Relaxed structures from a DFT study of Ir on Ag's site at the intrinsic stacking fault on (111) in Ag (Fm-3m)

They can include metastable forms, forms that only their symmetry keeps from distorting, and reference structures, such as a clean host or a free molecule. Many lattices were held, and may come from another functional. Learned potentials proposed many of the starting structures, and made any amorphous part.

A periodic cell with the fault and a point defect at one site (131 Ag and 1 Ir atoms), relaxed in r2SCAN:
132
Lattice="8.7106 -5.0291 0 0 10.0582 0 0 0 26.1051" pbc="T T T"
Ag 5.807 -3.353 2.364
Ag 1.452 -0.838 2.365
Ag 4.354 -0.838 2.365
Ag 7.259 -0.838 2.364
Ag 0 1.676 2.365
Ag 2.903 1.676 2.365
Ag 5.807 1.676 2.364
Ag 1.452 4.19 2.365
Ag 4.355 4.191 2.364
Ag 7.26 4.191 2.365
Ag 0 6.706 2.364
Ag 2.904 6.706 2.364
Ag 7.259 -4.192 4.74
Ag 2.904 -1.676 4.74
Ag 5.81 -1.678 4.74
Ag 1.452 0.838 4.741
Ag 4.355 0.837 4.74
Ag 7.259 0.838 4.739
Ag 0.001 3.353 4.74
Ag 2.903 3.353 4.74
Ag 5.804 3.351 4.74
Ag 1.452 5.871 4.74
Ag 4.355 5.867 4.739
Ag -0.001 8.382 4.74
Ag 4.357 -2.515 7.11
Ag 7.268 -2.52 7.123
Ag -0.001 0 7.116
Ag 2.904 0 7.116
Ag 5.808 -0.002 7.11
Ag 1.452 2.515 7.116
Ag 4.346 2.509 7.123
Ag 7.257 2.514 7.11
Ag 0.001 5.031 7.11
Ag 2.903 5.031 7.11
Ag 5.806 5.027 7.11
Ag 1.452 7.555 7.123
Ag 1.452 -0.816 9.506
Ag 4.365 -0.844 9.474
Ag 7.266 -0.841 9.483
Ag 0.019 1.665 9.506
Ag 2.885 1.666 9.506
Ag 5.801 1.671 9.483
Ag 8.709 1.684 9.483
Ag 1.452 4.203 9.474
Ag 4.348 4.189 9.483
Ag 7.249 4.185 9.474
Ag 2.905 6.713 9.483
Ag 5.813 6.7 9.483
Ir 1.452 0.838 11.844
Ag 7.294 -4.193 11.85
Ag 5.804 -1.675 11.85
Ag 2.888 -1.645 11.85
Ag 4.321 0.836 11.85
Ag 7.259 0.838 11.851
Ag 0.019 3.323 11.85
Ag 2.885 3.323 11.85
Ag 5.81 3.354 11.85
Ag 1.452 5.864 11.85
Ag 4.355 5.867 11.851
Ag 0.016 8.413 11.85
Ag 5.813 -3.357 14.223
Ag 1.452 -0.813 14.197
Ag 4.366 -0.844 14.23
Ag 7.265 -0.842 14.223
Ag 0.022 1.664 14.197
Ag 2.881 1.664 14.197
Ag 5.801 1.672 14.223
Ag 1.452 4.203 14.23
Ag 4.349 4.187 14.223
Ag 7.248 4.185 14.23
Ag 0 6.713 14.223
Ag 2.904 6.713 14.223
Ag 7.263 -4.186 16.592
Ag 5.805 -1.675 16.597
Ag 8.709 -1.682 16.592
Ag 1.452 0.838 16.595
Ag 4.351 0.843 16.592
Ag 7.259 0.838 16.596
Ag 2.906 3.347 16.592
Ag 5.809 3.354 16.597
Ag 1.452 5.865 16.597
Ag 4.355 5.867 16.596
Ag 0.006 8.383 16.592
Ag 2.898 8.383 16.592
Ag 4.356 -2.515 18.969
Ag 7.258 -2.514 18.971
Ag 0 0 18.968
Ag 2.904 0 18.968
Ag 5.807 0 18.969
Ag 1.452 2.515 18.968
Ag 4.356 2.515 18.971
Ag 7.259 2.514 18.969
Ag 0 5.029 18.969
Ag 2.903 5.029 18.969
Ag 5.807 5.029 18.969
Ag 1.452 7.543 18.971
Ag 5.807 -3.354 21.345
Ag 1.452 -0.838 21.344
Ag 4.355 -0.838 21.343
Ag 7.259 -0.838 21.345
Ag 0 1.676 21.344
Ag 2.904 1.676 21.344
Ag 5.807 1.676 21.345
Ag 1.452 4.19 21.343
Ag 4.355 4.191 21.345
Ag 7.259 4.191 21.343
Ag -0.001 6.706 21.345
Ag 2.904 6.706 21.345
Ag 7.26 -4.191 23.72
Ag 2.903 -1.676 23.72
Ag 5.807 -1.677 23.718
Ag 1.452 0.838 23.72
Ag 4.354 0.838 23.72
Ag 7.259 0.838 23.721
Ag 0 3.352 23.72
Ag 2.903 3.352 23.72
Ag 5.807 3.353 23.718
Ag 1.452 5.868 23.718
Ag 4.355 5.867 23.721
Ag 0.001 8.383 23.72
Ag 4.356 -2.514 26.094
Ag 7.259 -2.515 26.095
Ag 0 0 26.094
Ag 2.904 0 26.094
Ag 5.807 -0.001 26.094
Ag 1.452 2.515 26.094
Ag 4.355 2.514 26.095
Ag 7.258 2.515 26.094
Ag 0.001 5.029 26.094
Ag 2.903 5.029 26.094
Ag 5.807 5.028 26.094
Ag 1.452 7.544 26.095

A periodic cell with the fault and a point defect at one site (131 Ag and 1 Ir atoms), relaxed in r2SCAN:
132
Lattice="8.7106 -5.0291 0 0 10.0582 0 0 0 26.1051" pbc="T T T"
Ag 5.807 -3.353 2.367
Ag 1.452 -0.838 2.368
Ag 4.355 -0.838 2.368
Ag 7.262 -0.84 2.368
Ag 0 1.676 2.368
Ag 2.904 1.676 2.371
Ag 5.807 1.676 2.368
Ag 1.452 4.191 2.368
Ag 4.355 4.191 2.368
Ag 7.256 4.189 2.368
Ag 0 6.705 2.367
Ag 2.904 6.709 2.368
Ag 5.809 -1.677 4.738
Ag 1.451 0.838 4.746
Ag 4.356 0.838 4.746
Ag 7.26 0.837 4.738
Ag 2.904 3.353 4.746
Ag 8.709 3.352 4.738
Ag 1.452 5.869 4.738
Ag 4.355 5.869 4.738
Ag 7.258 5.866 4.738
Ag 2.904 -1.666 4.752
Ag 0.009 3.347 4.752
Ag 5.798 3.347 4.752
Ag 4.358 -2.507 7.112
Ag 7.265 -2.52 7.112
Ag 2.904 0.021 7.137
Ag 5.819 -0.007 7.102
Ag 1.47 2.504 7.137
Ag 4.337 2.504 7.137
Ag 7.253 2.509 7.112
Ag 0.008 5.027 7.112
Ag 2.904 5.042 7.102
Ag 5.799 5.027 7.112
Ag 8.699 5.022 7.102
Ag 1.449 7.552 7.112
Ag 5.807 -3.353 9.475
Ag 1.469 -0.808 9.475
Ag 4.338 -0.808 9.475
Ag 7.259 -0.838 9.475
Ag 0.035 1.676 9.475
Ir 2.904 1.676 9.469
Ag 5.772 1.676 9.475
Ag 1.469 4.161 9.475
Ag 4.338 4.161 9.475
Ag 7.259 4.191 9.475
Ag 0 6.705 9.475
Ag 2.904 6.705 9.475
Ag 7.265 -4.186 11.843
Ag 5.8 -1.673 11.843
Ag 8.699 -1.669 11.85
Ag 7.252 0.843 11.843
Ag 1.474 0.851 11.815
Ag 4.333 0.851 11.815
Ag 2.904 3.327 11.815
Ag 5.819 3.36 11.85
Ag 1.451 5.859 11.843
Ag 4.356 5.859 11.843
Ag 0.007 8.385 11.843
Ag 2.904 8.368 11.85
Ag 5.807 -3.353 14.222
Ag 1.45 -0.833 14.217
Ag 4.357 -0.833 14.217
Ag 7.26 -0.839 14.222
Ag 0.004 1.673 14.217
Ag 2.904 1.676 14.218
Ag 5.803 1.673 14.217
Ag 1.457 4.189 14.217
Ag 4.35 4.189 14.217
Ag 7.258 4.19 14.222
Ag 0 6.705 14.222
Ag 2.904 6.707 14.222
Ag 2.904 -1.676 16.596
Ag 5.808 -1.677 16.599
Ag 1.452 0.838 16.596
Ag 4.355 0.838 16.596
Ag 7.26 0.837 16.599
Ag 0 3.353 16.596
Ag 2.904 3.352 16.596
Ag 5.807 3.353 16.596
Ag 8.71 3.353 16.599
Ag 1.452 5.868 16.599
Ag 4.355 5.868 16.599
Ag 7.258 5.866 16.599
Ag 4.356 -2.514 18.973
Ag 7.259 -2.515 18.973
Ag 0.001 0 18.972
Ag 2.904 0 18.971
Ag 5.806 0 18.972
Ag 1.452 2.515 18.971
Ag 4.356 2.515 18.971
Ag 7.258 2.514 18.973
Ag 0.001 5.029 18.973
Ag 2.904 5.028 18.972
Ag 5.806 5.029 18.973
Ag 1.452 7.544 18.973
Ag 5.807 -3.353 21.349
Ag 1.452 -0.838 21.348
Ag 4.355 -0.838 21.348
Ag 7.259 -0.838 21.345
Ag 0.001 1.677 21.348
Ag 2.904 1.676 21.348
Ag 5.806 1.677 21.348
Ag 1.452 4.19 21.348
Ag 4.355 4.19 21.348
Ag 7.259 4.191 21.345
Ag 0 6.705 21.349
Ag 2.904 6.705 21.345
Ag 7.26 -4.192 23.722
Ag 2.904 -1.677 23.723
Ag 5.808 -1.675 23.722
Ag 1.452 0.838 23.723
Ag 4.355 0.838 23.723
Ag 7.258 0.837 23.722
Ag 0 3.353 23.723
Ag 2.904 3.353 23.723
Ag 5.807 3.353 23.723
Ag 1.453 5.867 23.722
Ag 4.354 5.867 23.722
Ag -0.001 8.383 23.722
Ag 4.356 -2.514 26.097
Ag 7.259 -2.515 26.097
Ag 0.001 0 26.099
Ag 2.904 0 26.098
Ag 5.807 0 26.099
Ag 1.452 2.514 26.098
Ag 4.355 2.514 26.098
Ag 7.259 2.514 26.097
Ag 0.001 5.029 26.097
Ag 2.904 5.029 26.099
Ag 5.806 5.029 26.097
Ag 1.451 7.544 26.097

A periodic cell with the fault and a point defect at one site (131 Ag and 1 Ir atoms), relaxed in r2SCAN:
132
Lattice="8.7106 -5.0291 0 0 10.0582 0 0 0 26.1051" pbc="T T T"
Ag 7.259 -2.515 -0.002
Ag 0 0 -0.001
Ag 2.903 0 -0.002
Ag 1.451 2.514 -0.002
Ag 7.259 2.515 -0.002
Ag 5.808 5.029 -0.002
Ag 1.452 7.544 -0.002
Ag 5.816 -3.358 2.381
Ag 1.452 -0.838 2.375
Ag 4.357 -0.84 2.367
Ag 7.259 -0.836 2.367
Ag 0 1.677 2.375
Ag 2.894 1.671 2.381
Ag 5.805 1.676 2.367
Ag 1.451 4.193 2.367
Ag 4.354 4.19 2.367
Ag 7.259 4.191 2.375
Ag 0 6.716 2.381
Ag 2.905 6.705 2.367
Ag 2.915 -1.683 4.731
Ag 5.815 -1.678 4.741
Ag 4.35 0.832 4.741
Ag 7.257 0.846 4.741
Ag 5.795 3.346 4.731
Ag 0 3.366 4.731
Ag 2.896 3.351 4.741
Ag 1.454 5.875 4.741
Ag 4.361 5.862 4.741
Ag 7.277 -4.201 4.766
Ag 1.433 0.828 4.766
Ag 0 8.403 4.766
Ag 4.355 -2.514 7.103
Ag 7.275 -2.543 7.104
Ir 0 0 7.103
Ag 2.87 0 7.104
Ag 5.807 0 7.103
Ag 1.435 2.486 7.104
Ag 4.355 2.515 7.103
Ag 7.276 2.543 7.104
Ag 0 5.029 7.103
Ag 2.904 5.029 7.103
Ag 5.84 5.029 7.104
Ag 1.435 7.572 7.104
Ag 1.433 -0.827 9.441
Ag 0 1.655 9.441
Ag 7.277 4.202 9.441
Ag 5.795 -3.346 9.476
Ag 4.35 -0.832 9.466
Ag 7.257 -0.846 9.466
Ag 2.915 1.683 9.476
Ag 5.815 1.678 9.466
Ag 1.454 4.183 9.466
Ag 4.361 4.197 9.466
Ag 0 6.692 9.476
Ag 2.896 6.707 9.466
Ag 7.259 -4.191 11.835
Ag 2.895 -1.671 11.828
Ag 5.805 -1.676 11.843
Ag 1.452 0.838 11.835
Ag 4.356 0.84 11.843
Ag 7.26 0.836 11.843
Ag 0 3.342 11.828
Ag 2.906 3.353 11.843
Ag 5.816 3.358 11.828
Ag 1.451 5.865 11.843
Ag 4.354 5.869 11.843
Ag 0 8.382 11.835
Ag 5.807 -3.353 14.223
Ag 1.451 -0.838 14.219
Ag 4.355 -0.84 14.22
Ag 7.261 -0.837 14.22
Ag 0 1.675 14.219
Ag 2.904 1.676 14.223
Ag 5.805 1.677 14.22
Ag 1.45 4.192 14.22
Ag 4.355 4.189 14.22
Ag 7.26 4.192 14.219
Ag 0 6.705 14.223
Ag 2.905 6.707 14.22
Ag 7.259 -4.191 16.599
Ag 2.903 -1.676 16.599
Ag 5.808 -1.676 16.601
Ag 1.452 0.838 16.599
Ag 4.355 0.837 16.601
Ag 7.258 0.839 16.601
Ag 0 3.352 16.599
Ag 2.903 3.353 16.601
Ag 5.808 3.353 16.599
Ag 1.452 5.868 16.601
Ag 4.356 5.866 16.601
Ag 0 8.382 16.599
Ag 4.355 -2.514 18.973
Ag 7.259 -2.515 18.976
Ag 0 0 18.976
Ag 2.903 0 18.976
Ag 5.807 0 18.977
Ag 1.452 2.514 18.976
Ag 4.356 2.515 18.973
Ag 7.26 2.515 18.976
Ag 0 5.029 18.973
Ag 2.904 5.029 18.977
Ag 5.808 5.029 18.976
Ag 1.451 7.544 18.976
Ag 5.807 -3.353 21.351
Ag 1.452 -0.838 21.351
Ag 4.355 -0.84 21.35
Ag 7.26 -0.838 21.35
Ag 0 1.676 21.351
Ag 2.904 1.676 21.351
Ag 5.806 1.678 21.35
Ag 1.45 4.191 21.35
Ag 4.356 4.19 21.35
Ag 7.259 4.191 21.351
Ag 0 6.705 21.351
Ag 2.904 6.707 21.35
Ag 7.259 -4.191 23.727
Ag 2.903 -1.676 23.728
Ag 5.808 -1.676 23.726
Ag 1.451 0.838 23.727
Ag 4.355 0.838 23.726
Ag 7.258 0.839 23.726
Ag 0 3.352 23.728
Ag 2.903 3.353 23.726
Ag 5.808 3.353 23.728
Ag 1.452 5.868 23.726
Ag 4.356 5.867 23.726
Ag 0 8.382 23.727
Ag 4.358 -2.516 26.102
Ag 5.807 0 26.101
Ag 4.353 2.513 26.102
Ag 0 5.032 26.102
Ag 2.904 5.029 26.101

A periodic cell with the fault and a point defect at one site (131 Ag and 1 Ir atoms), relaxed in r2SCAN:
132
Lattice="8.7106 -5.0291 0 0 10.0582 0 0 0 26.1051" pbc="T T T"
Ag 2.904 0.021 0.022
Ag 1.47 2.504 0.022
Ag 4.337 2.504 0.022
Ag 5.807 -3.353 2.36
Ag 1.468 -0.809 2.36
Ag 4.339 -0.809 2.36
Ag 7.259 -0.838 2.36
Ag 0.033 1.676 2.36
Ir 2.904 1.676 2.36
Ag 5.774 1.676 2.36
Ag 1.468 4.162 2.36
Ag 4.339 4.162 2.36
Ag 7.259 4.191 2.36
Ag 0 6.705 2.36
Ag 2.904 6.705 2.36
Ag 7.264 -4.185 4.723
Ag 5.799 -1.674 4.723
Ag 8.699 -1.67 4.733
Ag 1.47 0.849 4.697
Ag 4.337 0.849 4.697
Ag 7.253 0.844 4.723
Ag 2.904 3.331 4.697
Ag 5.819 3.359 4.733
Ag 1.45 5.86 4.723
Ag 4.358 5.86 4.723
Ag 0.008 8.384 4.723
Ag 2.904 8.368 4.733
Ag 7.258 -2.513 7.096
Ag 0.009 0.005 7.082
Ag 2.904 0 7.088
Ag 5.798 0.005 7.082
Ag 8.709 0 7.096
Ag 1.452 2.515 7.088
Ag 4.356 2.515 7.088
Ag 7.26 2.516 7.096
Ag 2.904 5.019 7.082
Ag 5.809 5.03 7.096
Ag 1.452 7.542 7.096
Ag 4.355 7.542 7.096
Ag 5.807 -3.353 9.467
Ag 1.452 -0.838 9.465
Ag 4.355 -0.838 9.465
Ag 7.256 -0.837 9.466
Ag 0.001 1.677 9.465
Ag 2.904 1.676 9.463
Ag 5.807 1.677 9.465
Ag 1.452 4.19 9.465
Ag 4.355 4.19 9.465
Ag 7.262 4.193 9.466
Ag 0 6.705 9.467
Ag 2.904 6.702 9.466
Ag 7.259 -4.19 11.845
Ag 2.904 -1.676 11.843
Ag 5.807 -1.677 11.845
Ag 1.452 0.838 11.845
Ag 4.355 0.838 11.845
Ag 7.259 0.839 11.845
Ag 0 3.352 11.843
Ag 2.904 3.352 11.845
Ag 5.807 3.352 11.843
Ag 1.451 5.867 11.845
Ag 4.356 5.867 11.845
Ag 0 8.382 11.845
Ag 5.807 -3.353 14.23
Ag 1.453 -0.838 14.228
Ag 4.354 -0.838 14.228
Ag 7.258 -0.838 14.226
Ag 0.001 1.677 14.228
Ag 2.904 1.676 14.229
Ag 5.806 1.677 14.228
Ag 1.452 4.19 14.228
Ag 4.355 4.19 14.228
Ag 7.259 4.191 14.226
Ag 0 6.705 14.23
Ag 2.904 6.705 14.226
Ag 7.26 -4.192 16.607
Ag 2.904 -1.677 16.608
Ag 5.808 -1.675 16.607
Ag 1.452 0.838 16.608
Ag 4.355 0.838 16.608
Ag 7.258 0.837 16.607
Ag 0 3.353 16.608
Ag 2.904 3.353 16.608
Ag 5.807 3.353 16.608
Ag 1.453 5.867 16.607
Ag 4.354 5.867 16.607
Ag -0.001 8.383 16.607
Ag 4.356 -2.514 18.982
Ag 7.259 -2.515 18.982
Ag 0.001 0 18.984
Ag 2.904 0 18.983
Ag 5.807 0 18.984
Ag 1.452 2.514 18.983
Ag 4.355 2.514 18.983
Ag 7.259 2.514 18.982
Ag 0.001 5.029 18.982
Ag 2.904 5.028 18.984
Ag 5.806 5.029 18.982
Ag 1.451 7.544 18.982
Ag 5.807 -3.353 21.357
Ag 1.452 -0.838 21.359
Ag 4.355 -0.838 21.359
Ag 7.262 -0.84 21.358
Ag 0 1.676 21.359
Ag 2.904 1.676 21.361
Ag 5.807 1.676 21.359
Ag 1.452 4.191 21.359
Ag 4.355 4.191 21.359
Ag 7.256 4.189 21.358
Ag 0 6.705 21.357
Ag 2.904 6.709 21.358
Ag 2.904 -1.666 23.742
Ag 5.809 -1.677 23.728
Ag 1.452 0.838 23.737
Ag 4.356 0.838 23.737
Ag 7.26 0.837 23.728
Ag 0.009 3.347 23.742
Ag 5.798 3.347 23.742
Ag 2.904 3.353 23.737
Ag 8.709 3.352 23.728
Ag 1.452 5.869 23.728
Ag 4.355 5.869 23.728
Ag 7.258 5.866 23.728
Ag 4.358 -2.507 26.102
Ag 7.264 -2.52 26.102
Ag 5.819 -0.007 26.092
Ag 7.253 2.509 26.102
Ag 0.008 5.027 26.102
Ag 2.904 5.043 26.092
Ag 5.799 5.027 26.102
Ag 8.699 5.022 26.092
Ag 1.449 7.551 26.102

A periodic cell with the fault and a point defect at one site (131 Ag and 1 Ir atoms), relaxed in r2SCAN:
132
Lattice="8.7106 -5.0291 0 0 10.0582 0 0 0 26.1051" pbc="T T T"
Ag 1.433 -0.828 2.326
Ag 0 1.655 2.326
Ag 7.277 4.202 2.326
Ag 5.795 -3.346 2.361
Ag 4.35 -0.832 2.351
Ag 7.257 -0.846 2.351
Ag 2.915 1.683 2.361
Ag 5.815 1.678 2.351
Ag 1.454 4.183 2.351
Ag 4.361 4.197 2.351
Ag 0 6.692 2.361
Ag 2.896 6.707 2.351
Ag 7.259 -4.191 4.716
Ag 2.894 -1.671 4.711
Ag 5.805 -1.676 4.725
Ag 1.452 0.838 4.716
Ag 4.357 0.84 4.725
Ag 7.259 0.836 4.725
Ag 0 3.342 4.711
Ag 2.905 3.353 4.725
Ag 5.816 3.358 4.711
Ag 1.451 5.865 4.725
Ag 4.354 5.869 4.725
Ag 0 8.382 4.716
Ag 4.352 -2.513 7.095
Ag 7.259 -2.515 7.094
Ag 0 0 7.092
Ag 2.903 0 7.094
Ag 5.807 0 7.095
Ag 1.452 2.514 7.094
Ag 4.358 2.516 7.095
Ag 7.259 2.515 7.094
Ag 0 5.026 7.095
Ag 2.904 5.029 7.095
Ag 5.808 5.029 7.094
Ag 1.451 7.544 7.094
Ag 5.808 -3.353 9.469
Ag 1.451 -0.838 9.469
Ag 4.355 -0.838 9.47
Ag 7.258 -0.839 9.47
Ag 0 1.676 9.469
Ag 2.903 1.676 9.469
Ag 5.808 1.676 9.47
Ag 1.452 4.191 9.47
Ag 4.355 4.191 9.47
Ag 7.259 4.191 9.469
Ag 0 6.706 9.469
Ag 2.903 6.705 9.47
Ag 7.259 -4.191 11.849
Ag 2.904 -1.676 11.847
Ag 5.807 -1.678 11.849
Ag 1.452 0.838 11.849
Ag 4.355 0.839 11.849
Ag 7.26 0.838 11.849
Ag 0 3.353 11.847
Ag 2.904 3.352 11.849
Ag 5.807 3.353 11.847
Ag 1.45 5.867 11.849
Ag 4.356 5.868 11.849
Ag 0 8.382 11.849
Ag 5.807 -3.353 14.233
Ag 1.452 -0.838 14.231
Ag 4.355 -0.839 14.231
Ag 7.26 -0.838 14.231
Ag 0 1.676 14.231
Ag 2.904 1.676 14.233
Ag 5.807 1.678 14.231
Ag 1.45 4.191 14.231
Ag 4.356 4.19 14.231
Ag 7.259 4.191 14.231
Ag 0 6.705 14.233
Ag 2.904 6.707 14.231
Ag 7.259 -4.191 16.611
Ag 2.903 -1.676 16.612
Ag 5.808 -1.676 16.61
Ag 1.451 0.838 16.611
Ag 4.355 0.838 16.61
Ag 7.258 0.839 16.61
Ag 0 3.352 16.612
Ag 2.903 3.353 16.61
Ag 5.808 3.353 16.612
Ag 1.452 5.868 16.61
Ag 4.355 5.867 16.61
Ag 0 8.382 16.611
Ag 4.358 -2.516 18.986
Ag 7.259 -2.515 18.987
Ag 0 0 18.989
Ag 2.903 0 18.987
Ag 5.807 0 18.985
Ag 1.451 2.514 18.987
Ag 4.352 2.513 18.986
Ag 7.259 2.515 18.987
Ag 0 5.032 18.986
Ag 2.904 5.029 18.985
Ag 5.808 5.029 18.987
Ag 1.452 7.544 18.987
Ag 5.816 -3.358 21.37
Ag 1.452 -0.838 21.364
Ag 4.357 -0.84 21.356
Ag 7.259 -0.836 21.356
Ag 0 1.677 21.364
Ag 2.894 1.671 21.37
Ag 5.805 1.676 21.356
Ag 1.451 4.193 21.356
Ag 4.354 4.189 21.356
Ag 7.259 4.191 21.364
Ag 0 6.716 21.37
Ag 2.905 6.705 21.356
Ag 2.915 -1.683 23.72
Ag 5.815 -1.678 23.73
Ag 4.35 0.832 23.73
Ag 7.257 0.846 23.73
Ag 5.795 3.346 23.72
Ag 0 3.366 23.72
Ag 2.896 3.351 23.73
Ag 1.454 5.875 23.73
Ag 4.361 5.861 23.73
Ag 7.277 -4.202 23.755
Ag 1.433 0.828 23.755
Ag 0 8.403 23.755
Ag 4.355 -2.515 26.093
Ag 7.276 -2.543 26.093
Ir 0 0 26.093
Ag 2.87 0 26.093
Ag 5.807 0 26.093
Ag 1.435 2.486 26.093
Ag 4.355 2.515 26.093
Ag 7.276 2.543 26.093
Ag 0 5.029 26.093
Ag 2.904 5.029 26.093
Ag 5.84 5.029 26.093
Ag 1.435 7.573 26.093
